Relaxed structures from a DFT study of interstitial H in amorphous Ga-Zn oxide (Ga:Zn = 5:1)

They can include metastable forms and reference structures, such as a clean host or a free molecule. Learned potentials proposed many of the starting structures, and made any amorphous part.

A periodic cell (Ga60HO102Zn12, charge +1), relaxed in HSE06:
175
Lattice="12.8936 0 0 0 12.8936 0 0 0 12.8936" pbc="T T T"
Ga 7.504 1.202 0.15
O 0.463 4.885 0.13
O 9.335 1.088 0.161
O 11.92 2.39 0.172
O 3.815 11.732 0.227
O 2.129 2.869 0.272
O 3.522 5.587 0.286
O 0.232 7.514 0.43
Zn 7.241 7.615 0.397
O 1.089 0.022 0.454
Ga 5.289 5.185 0.502
Ga 12.266 9.37 0.611
O 3.383 8.774 0.678
Zn 10.08 12.275 0.839
Ga 2.128 4.589 0.91
O 11.566 11.095 0.945
O 10.714 8.351 1.242
O 7.917 9.361 1.179
O 8.553 4.069 1.341
O 11.102 5.808 1.297
Ga 4.997 12.437 1.407
Zn 2.238 1.263 1.489
O 6.072 6.542 1.458
H 5.014 2.934 1.598
O 5.584 3.714 1.628
O 0.825 10.108 1.596
Ga 0.174 11.894 1.78
Ga 12.812 6.385 1.861
O 7.23 1.453 1.975
Ga 12.078 2.148 1.974
Ga 2.443 9.403 2.075
O 11.542 0.402 2.278
O 3.992 0.833 2.32
Ga 9.995 4.727 2.263
Ga 7.319 3.23 2.353
O 1.444 5.378 2.433
O 8.939 11.944 2.42
O 0.892 2.208 2.71
O 6.105 11.736 2.672
Ga 8.428 10.211 2.757
O 11.139 3.431 2.895
Ga 10.436 7.611 2.986
O 3.441 10.51 3.133
Ga 5.729 6.821 3.195
O 1.992 8.044 3.231
Ga 7.633 0.113 3.269
O 12.225 7.305 3.444
O 9.493 6.041 3.477
O 1.082 12.411 3.452
Ga 2.5 6.338 3.591
Zn 5.248 10.237 3.608
O 9.53 9.032 3.692
O 4.215 5.857 3.775
O 5.969 8.507 3.829
Ga 10.757 0.206 3.932
Ga 4.549 0.635 4.078
O 7.447 3.592 4.094
Ga 0.833 1.15 4.242
O 9.161 1.093 4.19
O 6.379 0.724 4.531
O 7.878 10.759 4.52
Zn 2.258 11.094 4.543
Ga 0.625 8.103 4.618
O 4.463 2.398 4.678
Zn 11.827 3.364 4.692
O 6.542 6.159 4.697
O 0.593 9.964 4.741
O 11.989 1.373 4.901
Zn 8.322 5.323 4.936
O 1.54 6.493 5.119
O 10.902 11.756 5.119
Ga 6.302 2.586 5.187
O 3.684 12.42 5.265
Ga 9.162 9.429 5.517
Ga 4.838 5.468 5.583
Ga 6.416 8.011 5.627
O 1.761 1.888 5.709
Ga 9.262 2.196 5.673
O 10.171 3.787 5.748
Ga 12.075 10.504 5.739
O 12.73 4.317 6.088
O 3.11 4.573 6.138
O 10.903 9.113 6.13
O 5.926 9.915 6.114
Ga 7.183 11.328 6.141
Ga 3.474 2.781 6.185
O 8.178 7.961 6.165
O 5.592 3.97 6.379
Ga 1.404 5.248 6.42
O 7.624 2.436 6.469
O 5.016 7.064 6.537
O 3.007 9.827 6.541
O 0.386 8.132 6.618
Zn 11.196 0.013 6.89
O 8.147 5.287 6.905
O 8.738 10.659 6.926
O 9.696 1.124 7.135
Ga 11.178 4.692 7.052
Ga 3.724 12.736 7.09
O 10.661 6.465 7.15
O 6.859 12.741 7.27
Ga 1.163 1.483 7.418
Ga 11.642 8.007 7.441
Ga 4.612 9.879 7.407
O 12.349 11.37 7.354
O 3.995 1.618 7.524
Ga 1.876 8.768 7.466
Ga 6.906 4.217 7.715
O 1.954 12.7 7.688
Ga 8.862 6.746 7.751
Ga 8.041 1.238 7.949
O 12.373 1.198 8.061
O 1.016 5.457 8.176
O 2.805 7.382 8.178
O 4.653 11.57 8.152
Ga 4.664 6.965 8.419
O 1.792 2.772 8.563
Ga 8.648 10.023 8.609
Ga 0.818 11.546 8.552
O 5.281 8.691 8.683
O 11.499 4.238 8.841
O 5.965 5.521 8.767
O 8.833 8.251 8.842
O 7.309 2.798 8.885
O 1.404 9.854 8.938
Ga 6.314 12.159 9.006
Ga 0.474 3.936 9.235
O 11.892 8.388 9.164
O 7.086 10.537 9.406
O 8.103 0.218 9.549
Zn 3.397 1.924 9.523
O 8.992 5.807 9.515
Ga 2.061 6.281 9.509
O 10.049 10.779 9.643
Ga 12.312 0.996 9.878
O 5.545 0.607 10.025
O 3.832 6.087 10.042
Ga 10.463 5.007 10.207
O 0.459 12.393 10.207
O 4.74 3.144 10.298
Ga 5.168 4.899 10.326
Ga 6.363 2.229 10.352
Ga 10.998 9.329 10.388
Ga 5.826 9.377 10.37
Ga 9.406 12.307 10.529
O 0.019 2.584 10.595
O 1.112 5.02 10.623
Zn 8.479 7.336 10.622
O 10.699 0.773 10.714
Ga 1.088 9.298 10.681
O 1.554 7.514 10.934
O 3.043 0.551 11.005
O 5.058 10.944 11.022
O 11.35 6.269 11.342
O 4.449 8.524 11.297
O 9.853 3.753 11.408
O 7.201 8.681 11.509
O 2.135 10.54 11.526
Ga 4.676 12.67 11.504
O 9.827 8.641 11.638
O 12.401 9.584 11.578
Ga 1.717 12.34 11.703
O 6.193 5.199 11.834
Ga 0.26 6.325 11.789
O 7.258 2.597 11.893
Ga 10.384 2.134 12.005
O 8.902 11.529 12.123
Ga 0.515 3.159 12.247
Zn 8.146 4.447 12.249
Zn 3.341 7.3 12.196
Ga 3.813 10.037 12.236
Ga 8.498 9.793 12.352
O 8.647 6.426 12.54
O 5.951 0.25 12.835
Ga 10.383 7.019 12.823

A periodic cell (Ga60HO102Zn12, charge -1), relaxed in r2SCAN:
175
Lattice="12.8936 0 0 0 12.8936 0 0 0 12.8936" pbc="T T T"
O 5.967 0.105 0.031
O 11.895 2.541 0.145
O 9.288 1.081 0.191
O 2.015 2.918 0.209
O 0.469 5.035 0.193
O 3.722 11.706 0.164
Ga 7.436 1.199 0.273
O 1.067 0.054 0.435
H 4.734 2.88 0.402
Ga 5.173 4.362 0.435
O 3.643 5.467 0.421
Zn 7.229 7.542 0.362
O 0.207 7.604 0.41
Ga 12.261 9.408 0.598
O 3.316 8.855 0.67
Zn 10.074 12.283 0.814
Ga 2.153 4.607 0.933
O 11.551 11.121 0.995
O 7.917 9.36 1.137
O 10.681 8.403 1.215
O 8.763 3.888 1.319
O 11.102 5.884 1.308
O 5.679 7.179 1.261
Zn 2.286 1.341 1.388
Ga 4.838 12.369 1.434
O 0.831 10.147 1.59
Ga 12.861 6.397 1.817
Ga 0.192 11.925 1.79
Ga 12.185 2.202 1.919
O 6.113 4.649 2.025
O 7.138 1.572 2.09
Ga 2.437 9.432 2.114
O 11.591 0.468 2.246
Ga 10.09 4.701 2.254
O 8.763 11.96 2.253
O 3.851 0.751 2.356
Ga 7.375 3.395 2.427
O 1.438 5.358 2.481
O 0.981 2.215 2.69
Ga 8.448 10.187 2.701
O 11.306 3.485 2.91
Ga 5.785 6.466 2.913
Ga 10.441 7.588 2.944
O 5.787 11.903 2.935
O 1.947 8.013 3.187
O 3.453 10.455 3.218
Ga 7.766 0.222 3.286
O 12.226 7.281 3.435
O 9.51 5.997 3.467
O 1.05 12.368 3.502
Ga 2.528 6.337 3.596
O 9.55 9.015 3.667
O 4.209 5.777 3.765
O 5.952 8.302 3.791
Zn 5.227 10.087 3.873
Ga 10.943 0.293 3.958
Ga 4.72 0.36 4.008
O 9.303 1.115 4.154
Ga 0.97 1.153 4.215
O 7.708 3.383 4.22
O 7.906 10.738 4.431
O 6.607 5.94 4.555
Ga 0.612 8.076 4.608
Zn 2.274 11.054 4.621
O 4.671 2.163 4.688
Zn 11.933 3.388 4.705
O 0.569 9.941 4.713
O 6.658 0.471 4.789
O 12.13 1.413 4.936
Zn 8.434 5.202 4.941
O 10.916 11.787 5.08
O 1.613 6.523 5.166
Ga 6.408 2.485 5.269
O 3.666 12.422 5.287
Ga 6.51 7.678 5.412
Ga 4.851 5.365 5.506
Ga 9.061 9.515 5.475
Ga 9.279 2.236 5.644
O 1.849 1.907 5.693
O 10.227 3.818 5.732
Ga 12.054 10.503 5.704
O 5.789 10.275 5.876
Ga 7.101 11.639 5.944
Ga 3.597 2.701 6.133
O 12.785 4.336 6.122
O 3.143 4.488 6.078
O 8.15 7.98 6.142
O 10.806 9.194 6.155
O 5.612 3.902 6.384
Ga 1.483 5.244 6.445
O 2.997 9.82 6.45
O 5.095 6.948 6.471
O 7.7 2.492 6.578
O 0.337 8.146 6.602
O 8.588 10.783 6.845
O 8.155 5.307 6.885
Zn 11.188 12.891 6.913
Ga 11.209 4.745 7.046
O 9.707 1.117 7.105
O 10.659 6.509 7.111
Ga 3.734 12.74 7.098
Ga 4.649 9.928 7.274
O 12.337 11.371 7.331
Ga 1.168 1.513 7.386
Ga 11.589 8.082 7.431
Ga 1.874 8.767 7.41
O 6.827 12.854 7.37
O 4.039 1.608 7.557
O 1.942 12.719 7.643
Ga 6.942 4.218 7.741
Ga 8.851 6.796 7.709
O 12.372 1.218 8.041
Ga 8.082 1.263 8.018
O 2.814 7.373 8.079
O 1.056 5.447 8.203
O 4.611 11.557 8.185
Ga 4.687 6.949 8.338
Ga 8.586 10.106 8.518
Ga 0.818 11.569 8.522
O 1.803 2.765 8.566
O 5.282 8.711 8.573
O 11.495 4.282 8.831
O 6.084 5.566 8.787
O 8.875 8.333 8.769
O 1.422 9.879 8.866
O 7.357 2.837 8.967
Ga 6.272 12.17 9.017
O 11.89 8.479 9.147
Ga 0.479 3.933 9.226
O 7.062 10.559 9.43
Zn 3.409 1.936 9.537
O 9.009 5.874 9.481
Ga 2.092 6.312 9.508
O 8.114 0.269 9.614
O 10.018 10.836 9.565
Ga 12.292 1.009 9.87
O 3.861 6.017 9.858
O 5.557 0.597 10.103
O 4.767 3.166 10.25
Ga 10.443 5.024 10.207
O 0.445 12.405 10.179
Ga 5.231 4.932 10.333
Ga 5.778 9.34 10.328
Ga 6.374 2.234 10.405
Ga 10.929 9.388 10.352
Ga 9.414 12.326 10.544
O 12.849 2.608 10.557
Zn 8.46 7.373 10.563
Ga 0.97 9.302 10.581
O 1.103 4.934 10.694
O 1.351 7.521 10.722
O 10.704 0.788 10.764
O 3.042 0.549 10.995
O 4.962 10.892 10.975
O 11.347 6.262 11.345
O 4.443 8.414 11.295
O 9.778 3.757 11.366
O 7.192 8.662 11.433
O 2.048 10.523 11.45
Ga 4.668 12.629 11.538
O 9.796 8.623 11.589
O 12.327 9.666 11.552
Ga 1.706 12.339 11.695
Ga 0.276 6.403 11.771
O 6.153 5.139 11.916
O 7.224 2.577 11.983
Ga 10.33 2.168 12.05
Ga 0.481 3.356 12.143
Ga 3.699 9.966 12.134
O 8.951 11.495 12.109
Zn 8.113 4.458 12.323
Ga 8.461 9.777 12.321
O 8.645 6.414 12.553
Ga 10.377 7.053 12.805
Zn 4.219 7.286 12.855

A periodic cell (Ga60HO102Zn12, charge -1), relaxed in HSE06:
175
Lattice="12.8936 0 0 0 12.8936 0 0 0 12.8936" pbc="T T T"
O 5.973 0.116 0.033
O 11.893 2.528 0.149
O 9.285 1.087 0.18
O 2.01 2.927 0.211
O 0.466 5.031 0.172
O 3.742 11.708 0.161
Ga 7.437 1.213 0.266
O 1.084 0.045 0.436
H 4.732 2.882 0.379
Ga 5.166 4.369 0.427
O 3.639 5.471 0.417
O 0.203 7.602 0.4
Zn 7.241 7.578 0.37
Ga 12.256 9.414 0.594
O 3.318 8.867 0.677
Zn 10.068 12.286 0.82
Ga 2.146 4.619 0.916
O 11.557 11.13 0.988
O 7.939 9.385 1.139
O 10.694 8.395 1.214
O 8.748 3.916 1.326
O 11.107 5.886 1.308
O 5.699 7.167 1.264
Zn 2.288 1.349 1.389
Ga 4.844 12.383 1.431
O 0.822 10.143 1.588
Ga 12.857 6.416 1.816
Ga 0.197 11.925 1.783
Ga 12.18 2.202 1.925
O 6.084 4.64 2.028
O 7.159 1.584 2.083
Ga 2.421 9.421 2.116
O 11.59 0.472 2.253
Ga 10.091 4.709 2.251
O 8.774 11.973 2.285
O 3.86 0.763 2.351
Ga 7.362 3.411 2.423
O 1.431 5.368 2.461
O 0.976 2.216 2.689
Ga 8.454 10.198 2.712
O 11.301 3.49 2.901
Ga 5.763 6.464 2.917
Ga 10.442 7.589 2.946
O 5.745 11.882 2.939
O 1.926 8.001 3.182
O 3.423 10.421 3.239
Ga 7.817 0.278 3.294
O 12.222 7.284 3.435
O 9.515 6 3.464
O 1.036 12.376 3.498
Ga 2.511 6.331 3.595
O 9.556 9.014 3.662
O 4.192 5.783 3.771
O 5.924 8.284 3.802
Zn 5.206 10.076 3.878
Ga 4.725 0.339 4
Ga 10.965 0.305 3.967
O 9.333 1.14 4.17
Ga 0.972 1.159 4.21
O 7.696 3.385 4.209
O 7.9 10.702 4.438
O 6.591 5.93 4.55
Ga 0.606 8.076 4.611
Zn 2.256 11.059 4.616
O 4.685 2.135 4.695
Zn 11.927 3.402 4.7
O 0.554 9.937 4.728
O 6.682 0.456 4.77
O 12.142 1.435 4.925
Zn 8.421 5.204 4.937
O 10.938 11.813 5.099
O 1.606 6.519 5.164
Ga 6.416 2.478 5.26
O 3.661 12.422 5.283
Ga 6.497 7.659 5.412
Ga 4.843 5.355 5.504
Ga 9.047 9.486 5.475
O 1.849 1.895 5.694
Ga 9.296 2.24 5.671
O 10.236 3.817 5.747
Ga 12.043 10.503 5.716
O 5.778 10.277 5.882
Ga 7.103 11.621 5.936
Ga 3.599 2.684 6.117
O 12.784 4.356 6.112
O 3.142 4.468 6.059
O 8.139 7.958 6.129
O 10.8 9.19 6.151
O 5.612 3.892 6.374
Ga 1.491 5.235 6.436
O 5.093 6.929 6.477
O 2.993 9.822 6.483
O 7.701 2.479 6.565
O 0.337 8.145 6.606
O 8.578 10.755 6.843
O 8.148 5.3 6.887
Zn 11.188 12.887 6.927
Ga 11.22 4.752 7.047
O 9.714 1.127 7.125
O 10.652 6.507 7.112
Ga 3.722 12.729 7.09
Ga 4.648 9.931 7.284
O 12.328 11.357 7.348
Ga 1.179 1.502 7.391
Ga 11.585 8.078 7.421
Ga 1.866 8.768 7.426
O 6.842 12.842 7.361
O 4.014 1.597 7.549
O 1.934 12.703 7.639
Ga 6.929 4.215 7.734
Ga 8.848 6.78 7.717
O 12.386 1.201 8.048
Ga 8.08 1.257 8.014
O 2.812 7.381 8.093
O 1.088 5.429 8.195
O 4.615 11.566 8.177
Ga 4.684 6.953 8.341
Ga 8.575 10.095 8.519
Ga 0.808 11.57 8.53
O 1.791 2.747 8.582
O 5.276 8.712 8.582
O 11.51 4.295 8.83
O 6.074 5.555 8.781
O 8.825 8.319 8.763
O 7.348 2.829 8.949
O 1.392 9.876 8.877
Ga 6.273 12.172 9.005
O 11.851 8.462 9.137
Ga 0.489 3.939 9.23
O 7.055 10.564 9.421
Zn 3.411 1.939 9.539
O 9.021 5.873 9.484
Ga 2.096 6.31 9.511
O 8.124 0.268 9.606
O 10.005 10.825 9.569
Ga 12.303 1.018 9.876
O 3.866 6.023 9.856
O 5.575 0.593 10.105
O 4.776 3.166 10.237
Ga 10.449 5.021 10.206
O 0.461 12.42 10.184
Ga 5.228 4.932 10.328
Ga 5.783 9.349 10.333
Ga 6.378 2.235 10.395
Ga 10.938 9.392 10.35
Ga 9.418 12.327 10.537
O 12.843 2.62 10.564
Zn 8.473 7.38 10.568
Ga 0.988 9.306 10.6
O 1.111 4.951 10.68
O 1.343 7.523 10.716
O 10.712 0.786 10.758
O 3.058 0.548 11.001
O 4.966 10.896 10.975
O 11.345 6.258 11.347
O 4.462 8.427 11.314
O 9.787 3.754 11.364
O 7.204 8.686 11.438
O 12.336 9.67 11.546
O 2.063 10.528 11.453
Ga 4.683 12.629 11.537
O 9.808 8.633 11.59
Ga 1.724 12.342 11.696
Ga 0.272 6.402 11.762
O 6.148 5.131 11.907
Ga 10.335 2.164 12.042
O 7.225 2.577 11.97
Ga 3.712 9.974 12.143
O 8.967 11.499 12.104
Ga 0.471 3.348 12.155
Zn 8.116 4.467 12.319
Ga 8.477 9.787 12.319
O 8.649 6.431 12.55
Ga 10.383 7.051 12.804
Zn 4.226 7.298 12.876

A periodic cell (Ga60HO102Zn12, charge -1), relaxed in r2SCAN:
175
Lattice="12.8936 0 0 0 12.8936 0 0 0 12.8936" pbc="T T T"
O 3.695 11.716 0.113
O 9.372 1.147 0.188
Ga 7.502 1.196 0.205
O 11.927 2.654 0.235
O 2.104 2.98 0.342
O 1.067 0.009 0.437
Zn 7.257 7.624 0.368
O 12.746 7.621 0.385
Ga 5.417 5.112 0.514
O 0.73 5.221 0.483
O 3.24 8.704 0.564
Ga 12.125 9.424 0.576
Zn 10.056 12.317 0.794
O 11.534 11.152 0.873
Ga 2.496 4.615 1.183
O 7.807 9.408 1.157
O 8.461 4.048 1.272
O 11.028 5.816 1.319
O 10.494 8.439 1.326
Ga 4.776 12.568 1.317
O 5.971 6.689 1.382
Zn 2.109 1.395 1.471
O 0.714 10.05 1.629
O 5.515 3.784 1.679
Ga 0.162 11.887 1.773
Ga 12.774 6.42 1.925
O 7.23 1.417 2.015
Ga 11.922 2.16 2.01
Ga 2.216 9.065 1.999
Ga 9.877 4.698 2.204
O 8.779 11.917 2.19
O 11.54 0.375 2.28
O 3.752 0.849 2.306
Ga 7.125 3.26 2.288
O 1.538 7.429 2.672
O 0.729 2.22 2.807
H 0.575 4.115 2.79
Ga 8.345 10.227 2.761
O 5.541 11.868 2.804
O 10.858 3.313 2.964
Ga 10.275 7.612 3.002
O 0.263 4.949 3.188
Ga 5.743 6.868 3.157
Ga 2.458 5.828 3.312
O 3.227 9.867 3.28
Ga 7.711 0.106 3.353
O 9.422 5.997 3.476
Zn 5.091 10.134 3.451
O 1.057 12.331 3.487
O 12.018 7.353 3.557
O 6.118 8.577 3.774
O 9.264 8.974 3.793
O 4.219 6.077 3.867
Ga 10.813 0.006 3.958
Ga 4.616 0.525 3.956
O 7.52 3.555 4.045
O 9.252 0.959 4.207
Ga 0.776 1.089 4.304
O 7.661 11.219 4.274
O 6.408 0.767 4.537
Zn 11.87 4.101 4.46
Zn 2.276 11.001 4.493
O 4.469 2.335 4.644
Ga 0.615 7.863 4.561
O 10.865 11.222 4.603
O 6.602 6.209 4.662
Zn 8.295 5.244 4.928
O 0.736 9.705 4.86
O 1.756 6.442 4.97
O 11.98 0.995 5.086
Ga 6.328 2.583 5.131
O 3.682 12.339 5.186
Ga 9.379 2.216 5.564
Ga 4.821 5.515 5.566
Ga 6.516 7.988 5.588
Ga 9.372 9.267 5.617
Ga 12.14 10.456 5.621
O 1.743 1.902 5.717
O 10.293 3.813 5.707
Ga 7.221 11.344 6.026
Ga 3.488 2.784 6.114
O 12.799 4.471 6.135
O 3.136 4.593 6.213
O 8.269 7.892 6.24
O 11.08 9.02 6.229
O 6.081 9.847 6.151
O 5.637 3.992 6.308
O 7.724 2.455 6.391
Ga 1.462 5.434 6.498
O 3.106 9.761 6.513
O 5.113 7.076 6.557
O 0.513 7.725 6.68
O 8.803 10.621 6.771
Zn 11.421 0.241 6.889
O 8.203 5.255 6.909
Ga 3.758 12.705 6.997
O 9.793 1.153 7.073
Ga 11.232 4.625 7.111
O 10.715 6.407 7.238
O 12.402 11.465 7.165
O 6.954 12.733 7.201
Ga 1.945 8.691 7.373
Ga 4.708 9.835 7.38
Ga 1.283 1.501 7.469
O 3.99 1.594 7.469
Ga 11.777 7.881 7.526
Ga 6.919 4.209 7.677
O 2.004 12.674 7.66
Ga 8.909 6.725 7.774
Ga 8.119 1.261 7.856
O 4.721 11.56 8.069
O 12.489 1.284 8.163
O 2.857 7.31 8.156
O 1.085 5.384 8.333
Ga 4.721 6.928 8.415
Ga 8.7 10.043 8.516
Ga 0.829 11.53 8.475
O 1.872 2.762 8.659
O 5.323 8.663 8.698
O 7.338 2.782 8.825
O 5.984 5.488 8.77
O 9.005 8.292 8.846
O 1.383 9.811 8.802
O 11.531 4.182 8.897
Ga 6.377 12.169 8.913
O 12.003 8.396 9.228
Ga 0.499 3.85 9.348
O 7.136 10.539 9.32
O 8.159 0.245 9.474
Zn 3.469 1.893 9.513
O 9.011 5.826 9.528
O 10.095 10.828 9.547
Ga 2.108 6.275 9.569
O 5.583 0.584 9.955
Ga 12.406 0.971 9.977
O 3.864 6.062 10.069
Ga 10.489 5.016 10.229
O 0.502 12.325 10.169
Ga 6.433 2.194 10.316
O 4.806 3.113 10.27
Ga 5.211 4.872 10.37
Ga 5.886 9.379 10.35
Ga 10.983 9.369 10.355
Ga 9.446 12.34 10.481
Zn 8.54 7.356 10.642
Ga 0.998 9.267 10.565
O 0.055 2.545 10.728
O 10.753 0.774 10.757
O 1.022 4.875 10.873
O 1.498 7.484 10.899
O 3.069 0.52 10.951
O 5.076 10.917 10.989
O 4.527 8.5 11.296
O 9.828 3.745 11.371
O 11.375 6.234 11.369
O 2.131 10.475 11.388
Ga 4.71 12.65 11.429
O 7.264 8.705 11.458
O 12.383 9.71 11.525
O 9.876 8.696 11.665
Ga 1.787 12.282 11.724
O 6.316 5.223 11.795
O 7.297 2.531 11.865
Ga 0.278 6.38 11.896
Ga 10.448 2.18 12.031
O 8.888 11.564 12.052
Zn 8.151 4.444 12.224
Zn 3.558 7.191 12.204
Ga 3.768 9.987 12.168
Ga 0.591 3.465 12.301
Ga 8.51 9.829 12.374
O 8.683 6.468 12.528
O 5.914 0.232 12.824
O 3.675 5.436 12.882
Ga 10.427 7.054 12.873

A periodic cell (Ga60HO102Zn12, charge -1), relaxed in HSE06:
175
Lattice="12.8936 0 0 0 12.8936 0 0 0 12.8936" pbc="T T T"
O 3.679 5.449 0.008
O 3.718 11.714 0.108
O 9.369 1.142 0.16
Ga 7.504 1.205 0.198
O 11.927 2.652 0.229
O 2.096 2.992 0.341
O 1.087 0.005 0.43
Zn 7.257 7.637 0.38
O 12.749 7.624 0.389
Ga 5.418 5.118 0.523
O 0.72 5.223 0.476
O 3.222 8.716 0.559
Ga 12.124 9.428 0.579
Zn 10.055 12.319 0.791
O 11.543 11.161 0.862
Ga 2.484 4.625 1.179
O 7.829 9.42 1.167
O 8.465 4.056 1.279
O 11.024 5.833 1.328
O 10.505 8.441 1.325
Ga 4.784 12.573 1.313
O 5.975 6.691 1.395
Zn 2.117 1.403 1.466
O 0.708 10.054 1.628
O 5.529 3.787 1.677
Ga 0.166 11.894 1.756
Ga 12.773 6.428 1.927
O 7.253 1.422 2.006
Ga 11.924 2.169 2.004
Ga 2.202 9.064 1.995
Ga 9.878 4.707 2.207
O 8.801 11.925 2.21
O 11.545 0.387 2.273
O 3.765 0.856 2.296
Ga 7.132 3.26 2.288
O 1.534 7.433 2.679
O 0.727 2.227 2.804
H 0.573 4.129 2.789
Ga 8.364 10.24 2.772
O 5.52 11.861 2.802
O 10.865 3.326 2.952
Ga 10.282 7.615 3
O 0.255 4.957 3.184
Ga 5.725 6.868 3.165
Ga 2.45 5.835 3.319
O 3.21 9.86 3.275
Ga 7.731 0.12 3.358
Zn 5.07 10.128 3.445
O 9.426 6.004 3.478
O 1.054 12.349 3.466
O 12.02 7.361 3.557
O 6.086 8.569 3.792
O 9.273 8.977 3.795
Ga 10.822 0.012 3.948
Ga 4.622 0.518 3.947
O 4.209 6.069 3.874
O 7.51 3.561 4.042
O 9.265 0.968 4.21
Ga 0.772 1.096 4.295
O 7.65 11.224 4.269
O 6.41 0.776 4.513
Zn 11.867 4.105 4.461
Zn 2.253 11.016 4.457
O 4.474 2.322 4.648
Ga 0.612 7.869 4.568
O 10.879 11.238 4.599
O 6.584 6.208 4.663
Zn 8.278 5.254 4.926
O 0.725 9.708 4.865
O 1.742 6.441 4.975
O 11.985 0.996 5.076
Ga 6.33 2.581 5.126
O 3.674 12.342 5.174
Ga 9.382 2.214 5.575
Ga 4.818 5.508 5.569
Ga 6.501 7.979 5.596
Ga 9.366 9.226 5.624
Ga 12.128 10.454 5.625
O 1.735 1.895 5.716
O 10.304 3.802 5.718
Ga 7.233 11.32 6.026
Ga 3.478 2.771 6.098
O 12.797 4.478 6.137
O 3.133 4.577 6.197
O 8.259 7.864 6.23
O 11.077 9.011 6.223
O 6.09 9.832 6.169
O 5.638 3.988 6.306
O 7.723 2.44 6.382
Ga 1.467 5.417 6.494
O 3.113 9.752 6.549
O 5.11 7.061 6.569
O 0.515 7.741 6.687
O 8.801 10.584 6.768
Zn 11.431 0.251 6.88
O 8.199 5.244 6.915
Ga 3.743 12.693 6.984
O 9.795 1.153 7.075
Ga 11.235 4.628 7.112
O 10.712 6.404 7.24
O 12.393 11.46 7.168
O 6.976 12.715 7.194
Ga 1.945 8.689 7.396
Ga 4.717 9.834 7.395
Ga 1.298 1.491 7.473
O 3.952 1.583 7.46
Ga 11.776 7.878 7.521
Ga 6.909 4.207 7.678
O 1.995 12.658 7.653
Ga 8.123 1.254 7.849
Ga 8.907 6.709 7.781
O 4.732 11.569 8.048
O 12.503 1.273 8.163
O 2.858 7.314 8.178
O 1.112 5.371 8.33
Ga 4.719 6.928 8.426
Ga 8.692 10.033 8.519
Ga 0.816 11.527 8.475
O 1.862 2.749 8.672
O 5.316 8.661 8.715
O 7.333 2.773 8.81
O 5.973 5.481 8.774
O 8.957 8.278 8.838
O 1.353 9.807 8.813
O 11.542 4.195 8.897
Ga 6.38 12.17 8.902
O 11.968 8.386 9.222
Ga 0.502 3.853 9.35
O 7.13 10.541 9.313
O 8.167 0.242 9.466
Zn 3.469 1.902 9.52
O 9.023 5.825 9.534
Ga 2.11 6.271 9.578
O 10.083 10.816 9.55
O 5.6 0.578 9.958
Ga 12.411 0.978 9.974
O 3.864 6.061 10.08
Ga 10.493 5.013 10.232
O 0.512 12.336 10.166
Ga 6.438 2.193 10.305
O 4.817 3.114 10.262
Ga 5.21 4.872 10.377
Ga 5.892 9.385 10.359
Ga 10.987 9.372 10.359
Ga 9.448 12.339 10.476
Zn 8.546 7.361 10.646
Ga 1.007 9.271 10.579
O 10.759 0.771 10.749
O 0.049 2.551 10.728
O 1.014 4.88 10.871
O 1.486 7.482 10.896
O 3.085 0.52 10.956
O 5.064 10.919 10.97
O 4.554 8.507 11.329
O 9.833 3.741 11.367
O 11.371 6.228 11.38
O 2.138 10.482 11.386
Ga 4.723 12.647 11.427
O 7.272 8.721 11.467
O 12.386 9.705 11.523
O 9.882 8.698 11.666
Ga 1.797 12.289 11.713
O 6.309 5.214 11.804
O 7.296 2.529 11.854
Ga 0.27 6.384 11.899
Ga 10.453 2.176 12.021
O 8.904 11.556 12.046
Zn 8.154 4.442 12.228
Zn 3.562 7.202 12.218
Ga 3.771 9.993 12.168
Ga 0.586 3.471 12.299
Ga 8.521 9.829 12.379
O 8.681 6.48 12.532
O 5.924 0.231 12.823
Ga 10.425 7.057 12.875
